Relaxed structures: amorphous Hf50Y25Al17Si8 oxynitride with 44% N

A learned potential made each cell by melting and quenching, and DFT then relaxed it at 0 K.

A cell of the glass, with its volume free (Al7Hf19N25O32Si3Y10), relaxed in r2SCAN+rVV10:
96
Lattice="10.7617 0 0 0 10.7617 0 0 0 10.7617" pbc="T T T"
N 8.896 9.603 0.073
Hf 7.458 0.406 0.259
O 4.784 4.253 0.269
O 1.403 10.387 0.652
N 2.402 2.527 0.868
Hf 0.167 1.377 1.15
O 7.393 4.008 1.207
N 10.395 3.428 1.449
Y 3.924 6.455 1.444
O 6.03 1.795 1.454
N 8.931 1.098 1.693
N 1.473 6.614 1.674
Y 8.086 6.173 1.773
O 6.753 10.022 1.805
O 3.736 10.499 1.975
Hf 5.491 3.727 2.223
O 5.905 5.827 2.338
Al 2.039 10.29 2.341
Hf 8.75 9.467 2.363
Hf 8.575 2.986 2.534
O 3.603 4.515 2.737
Hf 0.22 5.032 2.667
N 10.052 7.91 2.652
Hf 5.472 0.391 2.793
Hf 2.51 2.605 2.892
N 1.184 1.01 3.045
Si 0.921 7.677 2.981
N 7.508 7.929 3.117
O 4.394 2.133 3.468
N 9.132 5 3.495
N 1.76 9.027 3.574
N 3.838 6.995 3.678
O 6.765 3.47 3.862
N 1.316 3.927 3.969
Hf 5.944 7.097 4.048
O 9.293 10.4 4.163
O 0.948 6.55 4.276
N 6.414 0.465 4.581
O 8.998 2.387 4.568
Hf 2.831 5.419 4.655
Y 9.063 7.319 4.721
Al 8.188 0.816 4.87
Hf 3.316 8.493 4.984
O 5.294 8.855 5.041
Y 0.608 10.678 5.08
Hf 8.032 4.282 5.429
N 6.886 6.076 5.504
Y 5.449 2.376 5.619
O 4.005 4.054 5.648
Hf 0.388 3.638 5.835
O 10.637 8.658 5.815
O 2.671 10.24 6.011
O 7.941 8.776 6.177
O 9.668 5.8 6.294
N 3 7.148 6.411
Hf 6.343 9.981 6.412
O 7.809 0.692 6.623
O 0.97 1.901 6.608
N 1.692 4.835 6.65
Y 0.826 6.966 6.856
O 4.762 0.74 6.95
O 9.461 3.576 6.981
N 6.747 3.702 6.976
Al 9.422 9.105 7.04
Al 6.272 5.513 7.191
Al 3.331 4.279 7.288
Si 3.498 10.536 7.421
O 10.118 10.597 7.625
O 4.583 5.483 7.932
N 4.479 9.172 7.889
Y 8.958 1.776 8.125
Al 1.574 1.845 8.335
Hf 9.212 5.419 8.352
N 9.84 7.825 8.353
Hf 3.615 7.261 8.493
N 2.414 0.21 8.641
N 3.05 3.013 8.601
N 7.343 6.029 8.664
O 6.975 9.269 8.669
O 1.69 7.918 8.947
Si 5.466 9.26 9.298
Y 0.435 9.894 9.391
O 7.304 1.723 9.545
O 8.879 3.782 9.509
N 0.162 1.783 9.704
Y 6.641 3.831 9.701
N 0.775 4.81 9.695
Hf 8.365 7.924 9.675
O 4.993 7.898 10.079
O 2.996 6.129 10.183
O 5.379 10.581 10.234
Al 10.411 3.532 10.322
Hf 2.781 4.049 10.271
Hf 0.735 6.654 10.44
Y 3.416 0.731 10.647
N 9.421 6.464 10.696

A cell of the glass, with its volume free (Al6Hf21N26O33Si3Y10), relaxed in r2SCAN+rVV10:
99
Lattice="10.9643 0 0 0 10.9643 0 0 0 10.9643" pbc="T T T"
Hf 7.769 4.257 0.117
Al 8.107 8.143 0.124
O 10.247 3.966 0.265
N 7.207 2.24 0.672
N 4.422 10.67 0.739
Y 1.239 2.68 0.804
Hf 10.34 5.959 0.782
Hf 2.544 7.255 0.892
N 9.248 9.509 0.914
Hf 8.243 0.392 0.992
Hf 5.208 1.588 1.011
N 3.64 3.034 1.053
Hf 2.463 10.528 1.151
N 4.565 6.892 1.326
O 1.507 5.712 1.898
Y 5.47 8.845 1.88
Y 5.123 4.865 2.061
O 7.494 7.821 2.126
O 6.745 10.884 2.2
O 9.148 1.482 2.335
N 7.531 4.661 2.295
N 9.989 7.062 2.547
Al 9.028 8.717 2.544
N 2.485 8.732 2.627
N 2.35 0.699 2.89
Hf 7.603 2.682 2.909
O 1.298 3.301 2.981
N 5.544 2.148 3.062
Si 1.813 4.816 3.229
Hf 8.165 6.288 3.426
O 3.453 4.535 3.529
Hf 3.394 2.273 3.617
Al 5.777 0.32 3.794
Y 0.722 7.75 3.862
O 5.331 9.487 3.975
Hf 2.934 10.049 4.24
N 8.804 9.007 4.332
N 1.449 5.66 4.624
O 4.271 0.688 4.786
N 7.917 3.025 4.937
O 9.456 5.37 4.866
N 6.73 6.777 4.859
O 6.946 0.152 5.09
N 1.078 10.052 5.171
O 9.757 0.668 5.288
Hf 6.946 8.837 5.333
Y 0.703 1.525 5.619
N 2.673 2.655 5.572
Si 8.816 4.128 5.749
Hf 3.132 4.694 5.742
O 5.114 3.852 5.8
Hf 9.875 9.659 5.955
O 3.464 9.066 6.066
Hf 8.042 1.308 6.158
N 0.08 7.73 6.171
Hf 6.112 5.462 6.311
Hf 0.133 5.697 6.25
O 4.269 6.309 6.27
O 10.146 3.482 6.466
Y 4.544 1.716 6.801
O 8.362 8.45 6.887
Hf 1.6 8.937 6.939
O 8.009 4.925 6.951
N 1.716 4.82 7.24
Hf 4.54 7.98 7.449
N 6.042 9.445 7.436
O 8.812 10.855 7.423
O 6.652 1.765 7.6
N 0.884 1.832 7.943
Al 2.083 3.19 7.967
O 2.425 7.432 7.96
O 3.814 3.294 8.149
O 6.105 6.515 8.165
O 10.421 5.597 8.306
Al 7.765 9.732 8.291
N 0.648 10.068 8.289
O 3.164 0.329 8.396
Y 8.512 6.709 8.375
Y 10.328 3.425 8.839
Si 1.521 0.498 8.858
Hf 1.664 5.981 9.072
O 8.236 3.14 9.347
Al 6.97 1.854 9.387
O 4.303 8.325 9.366
O 8.737 8.663 9.408
Y 5.015 10.356 9.511
O 1.682 3.76 9.736
O 7.349 0.103 9.765
O 5.227 1.896 9.887
Hf 4.022 3.817 10.123
N 3.367 5.847 10.16
Y 0 9.22 10.237
Hf 5.29 6.738 10.303
N 1.281 0.652 10.63
N 0.621 6.955 10.582
N 5.822 4.722 10.726
N 8.506 6.285 10.755
O 6.402 8.495 10.778
O 2.119 8.958 10.915

A cell of the glass, with its volume free (Al7Hf19N25O32Si3Y10), relaxed in r2SCAN+rVV10:
96
Lattice="10.7475 0 0 0 10.7475 0 0 0 10.7475" pbc="T T T"
O 3.66 10.489 0.09
Y 7.489 8.203 0.423
Hf 0.536 2.887 0.921
N 5.103 8.323 0.933
Y 2.336 9.023 0.886
O 5.333 2.294 1.023
O 4.771 5.463 1.038
Al 5.168 10.144 0.981
Y 3.663 3.665 1.213
N 1.667 4.695 1.176
O 10.585 6.766 1.425
Hf 9.789 10.564 1.432
O 7.198 6.452 1.559
Y 8.883 5.235 1.819
O 0.667 1.232 2.243
Hf 7.003 2.084 2.285
N 8.671 8.96 2.275
O 5.846 0.178 2.404
N 0.672 9.444 2.509
N 8.616 0.949 2.716
O 10.477 3.747 2.677
Y 5.323 6.792 2.762
O 7.731 3.824 2.924
O 2.992 10.645 2.889
Hf 10.2 7.868 3.025
Si 1.387 0.075 3.217
N 3.254 3.054 3.24
Hf 1.431 4.7 3.389
O 3.183 6.107 3.413
Hf 4.329 1.292 3.658
O 5.981 2.46 4.028
N 8.796 6.191 4.044
Y 7.465 9.829 3.983
Y 9.933 2.165 4.184
O 5.689 5.457 4.492
N 0.768 6.442 4.468
N 0.936 0.484 4.821
Al 2.49 6.989 4.807
N 5.454 8.22 4.834
O 5.802 0.111 4.938
Hf 7.573 4.8 4.875
N 1.107 3.419 5
Y 4.112 4.08 5.086
O 9.972 8.529 5.153
O 2.541 8.777 5.278
Al 9.931 6.697 5.402
N 3.659 1.318 5.6
Al 1.901 1.897 5.626
O 8.56 3.172 5.6
O 8.477 0.227 5.728
Hf 4.411 9.659 5.832
Hf 0.725 9.485 6.037
Y 6.725 1.702 6.222
N 3.319 6.028 6.17
Hf 5.287 6.814 6.291
O 5.831 3.738 6.494
O 7.162 6.152 6.599
Y 0.334 4.219 6.93
O 9.716 5.96 6.96
Si 8.922 10.62 7.274
O 5.179 0.13 7.437
Al 3.798 1.417 7.49
N 2.17 2.487 7.456
O 1.031 8.131 7.628
N 4.374 8.264 7.598
N 10.626 10.617 7.595
O 8.633 9.047 7.739
Hf 2.613 6.83 8
O 10.4 2.623 8.201
Al 5.76 4.092 8.247
O 2.786 0.084 8.275
N 8.044 0.995 8.265
Hf 8.148 6.215 8.362
N 1.445 5.208 8.66
N 4.399 5.311 8.705
N 4.832 2.503 8.758
N 7.547 4.323 8.828
Hf 2.882 3.704 8.893
Hf 1.023 1.143 9.017
Hf 10.297 8.912 9.032
Hf 4.408 9.81 8.968
Hf 8.883 2.883 9.407
O 6.642 7.122 9.399
O 9.662 7.046 9.624
Si 7.723 0.258 9.773
N 6.089 10.603 10.107
Al 5.682 1.74 10.162
N 2.61 7.273 10.171
O 0.844 9.945 10.235
N 2.103 2.463 10.342
Hf 4.747 6.667 10.281
N 8.848 9.924 10.369
O 10.239 1.509 10.549
Hf 0.902 5.942 10.562
O 7.55 1.802 10.666
O 9.912 4.184 10.708

A cell of the glass, with its volume free (Al7Hf20N26O33Si4Y9), relaxed in r2SCAN+rVV10:
99
Lattice="10.8609 0 0 0 10.8609 0 0 0 10.8609" pbc="T T T"
Y 5.047 10.194 0.062
O 10.207 5.884 0.157
O 3.918 2.925 0.255
Y 2.259 1.458 0.699
N 0.213 0.482 0.839
N 9.233 2.803 0.792
Hf 5.38 6.874 0.821
O 1.44 3.609 1.054
O 6.658 2.891 1.198
O 2.097 6.098 1.203
Al 2.149 7.888 1.17
O 3.923 8.214 1.2
O 4.785 5.073 1.323
Hf 7.852 8.809 1.286
Al 9.693 5.928 1.801
N 3.855 0.167 1.882
Si 8.05 3.383 1.924
O 6.742 10.387 1.874
N 8.194 5.026 2.253
N 0.973 8.764 2.323
Si 0.342 10.359 2.253
O 9.111 7.518 2.388
Hf 10.241 1.951 2.453
Al 1.506 4.785 2.479
N 6.433 7.55 2.453
Y 4.814 3.283 2.562
O 0.166 6.003 3.021
Y 4.762 9.031 3.068
N 9.661 10.627 3.121
N 1.33 0.707 3.157
Si 3.067 0.53 3.295
N 8.356 2.386 3.324
O 3.034 4.744 3.399
N 0.325 3.536 3.51
Hf 7.289 0.417 3.715
Hf 7.478 6.314 3.677
Hf 10.592 8.001 3.819
N 3.424 2.043 3.981
O 6.05 4.889 4.138
N 6.01 1.825 4.416
O 3.26 10.163 4.456
O 4.095 7.616 4.61
N 6.158 9.576 4.631
Hf 1.464 2.292 4.724
Hf 7.344 3.371 4.943
O 8.446 7.933 4.886
Al 9.964 0.027 5.027
Hf 10.766 4.827 5.142
Y 3.917 5.519 5.202
N 8.725 5.093 5.294
N 0.274 9.488 5.287
O 0.403 6.808 5.401
Si 7.513 9.129 5.526
Al 1.892 10.277 5.642
N 10.479 1.681 5.655
N 8.275 10.648 5.684
Hf 4.411 1.884 5.825
O 1.978 3.998 5.866
Hf 4.598 8.897 6.118
O 5.015 3.807 6.346
N 2.292 1.123 6.377
N 4.888 0.143 6.862
N 7.549 2.756 6.914
Hf 0.368 8.204 6.975
O 6.76 8.783 6.999
N 2.497 9.169 7.025
O 4.389 7.116 7.142
N 10.586 4.13 7.239
Hf 9.638 2.255 7.421
Hf 8.861 5.295 7.438
Y 7.003 0.296 7.622
Al 6.213 3.888 7.65
O 6.863 5.519 7.72
Hf 1.743 3.042 7.751
O 9.523 7.116 7.892
Hf 3.245 0.079 8.03
O 3.688 2.297 8.136
O 1.275 6.92 8.216
O 10.761 9.538 8.464
Y 6.107 7.347 8.6
Hf 3.025 7.687 8.765
N 0.458 1.829 8.875
O 4.431 9.229 8.929
N 8.63 1.03 9.029
O 8.714 3.922 9.141
O 5.898 3.436 9.295
O 1.99 4.282 9.286
Al 4.644 2.175 9.672
Hf 10.271 0.131 9.785
O 6.044 1.006 9.802
N 4.241 6.379 9.845
Y 10.571 7.703 9.882
O 3.467 0.621 9.982
Hf 7.629 2.501 10.135
Y 10.742 3.889 10.205
O 1.818 8.338 10.363
N 6.652 8.201 10.622
Hf 3.211 4.871 10.832
O 9.39 9.28 10.857

A cell of the glass, with its volume free (Al7Hf20N26O34Si3Y11), relaxed in r2SCAN+rVV10:
101
Lattice="10.9629 0 0 0 10.9629 0 0 0 10.9629" pbc="T T T"
N 2.198 2.181 0.209
N 10.281 2.918 0.172
N 5.271 8.286 0.205
O 0.08 10.682 0.159
Y 9.114 6.83 0.538
O 8.122 8.879 0.519
N 7.308 3.425 0.709
O 2.497 8.908 0.849
N 4.973 0.975 1.006
O 8.382 1.118 0.956
Y 3.908 6.359 0.976
Si 8.867 2.726 1.154
Hf 1.038 3.793 1.191
Y 2.102 0.02 1.396
O 3.076 4.396 1.482
Y 9.425 10.325 1.82
Y 0.87 7.943 1.871
O 0.527 5.741 2.007
O 5.557 5.655 2.078
Hf 6.558 8.069 2.08
Hf 7.412 4.632 2.503
N 8.004 6.632 2.598
O 9.88 8.389 2.642
N 9.103 3.384 2.69
Al 4.784 0.748 2.799
O 7.286 9.852 2.781
O 0.788 10.208 2.904
O 2.604 7.167 3.006
O 3.815 10.229 2.994
Al 3.095 3.464 3.079
N 1.237 3.425 3.174
O 6.239 1.138 3.821
N 3.872 2.029 3.811
N 5.368 7.607 3.752
Hf 1.4 5.517 3.911
Al 5.13 5.694 3.896
O 9.521 0.449 4.047
N 6.291 4.17 4.126
Hf 3.59 8.633 4.125
Y 10.364 2.796 4.446
N 3.443 4.829 4.358
Hf 9.187 7.568 4.41
Al 5.481 2.584 4.532
Hf 7.654 10.875 4.492
O 0.129 6.888 4.745
Hf 0.527 10.518 4.863
N 7.897 9.035 5.301
O 0.924 1.385 5.447
O 0.646 4.381 5.594
N 2.207 9.524 5.65
N 8.123 6.278 5.718
O 2.609 6.862 5.668
O 4.878 9.266 5.695
Hf 6.311 7.814 5.762
N 10.397 9.114 5.933
O 8.594 3.125 6
Hf 7.073 4.569 6.031
Si 3.578 5.52 5.961
N 5.228 5.968 6.011
Y 2.952 2.046 6.111
O 5.432 2.616 6.306
Hf 1.012 7.947 6.536
O 7.525 0.529 6.631
Al 3.649 9.738 6.861
O 4.012 0.457 7.188
Hf 8.875 9.871 7.174
Hf 0.988 4.377 7.521
N 3.117 4.893 7.473
Hf 8.87 2.034 7.723
O 6.569 7.941 7.802
Hf 5.833 1.194 7.911
O 0.364 6.37 7.88
O 6.852 5.075 7.968
O 2.006 2.577 8.07
Y 8.639 6.538 8.09
N 9.993 0.3 8.218
O 3.944 8.594 8.159
N 10.379 3.258 8.361
Y 4.91 6.463 8.385
O 1.214 8.815 8.401
N 8.944 8.65 8.775
N 7.312 2.454 8.966
N 6.378 10.759 9.393
Y 0.661 1.494 9.525
O 4.726 2.164 9.453
Y 3.215 3.88 9.638
Al 1.106 6.608 9.621
Hf 10.706 9.331 9.604
Hf 6.937 8.794 9.814
Si 10.325 4.092 9.859
Hf 7.029 4.509 9.922
N 9.07 5.17 9.92
O 2.874 6.889 9.929
N 1 4.754 9.974
O 2.915 10.846 10.048
O 5.005 5.07 10.132
O 7.196 6.686 10.067
Hf 3.582 8.946 10.137
Al 3.768 1.302 10.647
N 0.063 7.651 10.712
Hf 6.643 1.36 10.826

A cell of the glass, with its volume free (Al7Hf21N27O33Si3Y10), relaxed in r2SCAN+rVV10:
101
Lattice="10.9766 0 0 0 10.9766 0 0 0 10.9766" pbc="T T T"
Hf 1.628 1.13 0.013
O 0.94 6.526 0.06
N 3.442 8.497 0.299
N 2.946 2.73 0.511
N 3.897 5.821 0.523
N 6.188 7.792 0.532
Hf 1.48 8.636 0.751
O 8.058 10.531 0.779
O 10.622 0.876 1.075
N 0.696 3.979 1.071
O 4.436 0.13 1.196
Y 5.507 4.624 1.339
O 5.942 2.411 1.382
Hf 7.889 6.619 1.411
Al 4.244 1.855 1.482
N 9.027 4.821 1.485
N 1.693 10.564 1.535
Hf 9.813 2.875 1.639
Hf 10.861 5.776 1.75
Y 4.619 7.54 2.146
N 0.965 7.645 2.582
N 9.136 7.578 2.581
O 8.373 1.879 2.699
Hf 2.092 3.339 2.674
O 3.92 4.305 2.748
Al 0.474 0.335 2.871
N 6.373 6.146 2.862
Y 8.307 10.528 2.938
Hf 3.264 10.682 2.887
Al 6.661 2.043 3.034
N 3.413 1.696 3.129
O 6.205 0.386 3.333
N 0.278 2.195 3.305
Si 10.489 8.284 3.356
O 0.639 4.991 3.457
N 10.385 9.972 3.555
N 4.445 9.255 3.828
O 3.61 6.745 4.011
O 6.202 3.165 4.292
O 1.757 10.899 4.273
Hf 1.534 6.528 4.603
Y 7.443 7.164 4.635
O 7.537 9.266 4.568
O 2.31 3.678 4.765
Y 4.507 4.679 4.766
N 10.624 7.558 4.935
Hf 10.949 3.466 4.965
Si 3.92 8.117 4.973
Hf 5.897 10.369 5.048
O 9.032 3.821 5.304
Y 2.731 1.619 5.434
O 7.503 0.954 5.547
N 2.383 8.232 5.73
Y 0.547 9.65 5.709
O 4.576 0.619 5.939
Hf 7.422 2.963 5.998
O 0.509 5.234 5.966
N 5.299 7.9 5.983
O 3.006 5.694 6.16
O 8.045 6.427 6.613
O 6.044 4.327 6.743
Hf 10.049 6.548 6.699
N 0.568 2.674 6.783
O 2.107 0.251 7.156
O 3.5 3.093 7.182
O 6.343 10.055 7.221
N 10.285 10.901 7.161
Hf 8.268 0.287 7.345
Hf 1.882 4.332 7.348
Hf 2.89 7.208 7.53
Si 5.591 8.557 7.551
Al 0.646 1.062 7.652
N 10.166 8.176 7.84
N 8.023 2.204 7.925
Y 4.173 0.251 8.073
O 1.147 6.498 8.079
Hf 4.956 3.968 8.371
N 4.083 8.69 8.411
N 9.647 5.376 8.548
Hf 7.694 6.082 8.734
N 6.516 7.768 8.714
Al 10.233 9.753 8.688
N 3.609 5.515 8.803
Y 9.966 3.199 8.915
O 5.141 2.124 9.154
O 1.213 3.931 9.194
N 8.668 10.535 9.342
O 0.311 1.228 9.426
Hf 10.558 7.005 9.526
O 6.355 4.906 9.735
O 2.932 0.105 9.93
O 5.735 10.432 9.943
Hf 4.681 7.129 10.089
Y 6.821 1.408 10.243
O 0.187 9.132 10.177
Hf 7.375 8.952 10.276
N 8.649 7.223 10.367
Hf 2.312 4.694 10.729
O 8.924 2.191 10.765
Al 4.177 10.099 10.765
Al 9.396 0.394 10.856
